Relaxed point defects in CaGe4O9 (P321)

Each is one defect in a periodic cell, named by the atoms that it adds and removes. Nearby atoms may have rearranged, and its site needn't be the most stable one. Unless it was free, the lattice is the bulk crystal's, which may come from another functional.

One O vacancy (Ca9Ge36O80), relaxed in r2SCAN:
125
Lattice="-5.5723 9.6515 0 11.1446 0 0 -16.717 9.6515 -14.3458" pbc="T T T"
Ca -7.481 12.655 -14.328
O -9.758 13.311 -13.796
Ge -16.697 16.205 -13.809
O -11.395 11.117 -13.684
O -12.341 13.634 -13.73
O -15.315 9.04 -13.24
O -5.831 11.15 -13.191
O -12.3 18.316 -13.202
O -8.539 10.691 -12.994
O -10.623 16.064 -13.025
O -14.402 11.792 -12.915
O -18.109 17.005 -12.87
O -16.775 14.713 -12.707
O -15.44 16.982 -12.742
Ge -10.072 14.443 -12.501
Ge -10.235 10.776 -12.392
Ge -13.166 12.925 -12.356
Ge -7.514 9.652 -11.955
O -8.377 14.528 -12.04
Ge -10.243 17.507 -12.025
Ge -15.815 11.448 -11.884
O -13.95 14.427 -11.869
Ge -7.594 16.029 -11.554
Ge -10.235 8.528 -11.518
Ge -15.645 14.511 -11.409
O -9.868 11.973 -11.167
O -11.202 14.241 -11.202
O -3.258 7.511 -10.995
O -12.537 11.95 -11.04
O -8.539 8.612 -10.916
O -5.051 12.891 -10.885
O -5.831 8.153 -10.719
O -4.17 10.263 -10.669
O -6.728 10.638 -10.708
O -11.395 8.186 -10.225
O -6.769 15.321 -10.18
Ge -11.125 12.749 -10.101
O -15.331 15.644 -10.114
Ca -7.481 6.648 -9.582
Ge -5.587 9.663 -9.56
Ca -2.104 9.755 -9.511
Ca -7.234 13.017 -9.369
Ge -0.022 6.651 -9.097
O -9.707 13.343 -9.031
O -12.227 13.791 -8.983
O -11.369 11.289 -8.919
O -6.773 8.698 -8.418
O -4.166 9.095 -8.402
O -5.784 11.18 -8.416
O -4.968 6.495 -8.285
O -3.113 11.708 -8.213
O -8.614 10.626 -8.101
O -9.822 7.366 -8.04
O -1.321 7.38 -8.007
O -5.678 14.729 -8.007
Ge -10.064 14.512 -7.755
Ge -13.135 12.999 -7.726
Ge -10.232 11.114 -7.599
O -14.032 14.468 -7.381
O -8.329 14.557 -7.395
Ge -4.551 7.846 -7.204
Ge -4.538 11.363 -7.182
Ge -7.556 9.598 -7.115
O 0.103 9.767 -6.814
Ge 1.057 4.79 -6.735
Ge -1.927 6.311 -6.737
Ge 0.924 8.228 -6.58
O -9.795 12.28 -6.379
O -5.545 4.869 -6.34
O -1.326 12.206 -6.335
O -3.163 7.457 -6.162
O -4.982 12.81 -6.236
O -8.539 8.519 -6.065
O -5.758 8.144 -5.941
O -4.086 10.246 -5.896
O -6.725 10.584 -5.905
O -1.179 5.4 -5.412
O 1.431 5.855 -5.4
O -0.253 7.816 -5.351
Ge -11.143 12.989 -5.306
Ca -7.316 6.594 -4.805
Ge -5.493 9.652 -4.782
Ca -1.829 9.652 -4.782
Ca -7.316 12.71 -4.759
Ge 0.001 6.314 -4.258
O -4.141 3.796 -4.164
O 4.393 4.251 -4.152
O -0.253 11.487 -4.212
O -6.725 8.719 -3.659
O -4.086 9.057 -3.668
O -5.758 11.159 -3.623
O -8.539 10.784 -3.499
O -3.163 11.847 -3.402
O -4.982 6.493 -3.327
O 0.027 4.782 -3.224
O 1.35 7.023 -3.185
O -1.326 7.097 -3.229
Ge 0.924 11.075 -2.984
Ge 3.645 3.341 -2.826
Ge -4.516 4.862 -2.829
O 0.103 9.536 -2.75
Ge 1.021 1.805 -2.36
Ge -4.538 7.941 -2.382
Ge 3.589 9.705 -2.449
O 2.815 4.746 -2.169
O -2.887 4.835 -2.183
Ge 0.913 8.189 -1.965
Ge 1.08 4.791 -1.809
Ge -1.991 6.304 -1.838
O 4.251 2.271 -1.557
O 5.466 4.574 -1.557
O 6.895 2.286 -1.524
O 2.531 8.677 -1.463
O -3.113 7.595 -1.351
O 0.604 3.157 -1.279
O -4.166 10.208 -1.162
O -1.201 0.954 -1.146
O 5.36 8.124 -1.148
O -1.082 5.512 -0.581
O -0.224 8.014 -0.645
Ge 5.55 3 -0.466
O 1.438 5.96 -0.533
Ca 3.91 6.286 -0.195
Ca -2.104 9.548 -0.053
Ge 5.558 9.64 -0.003
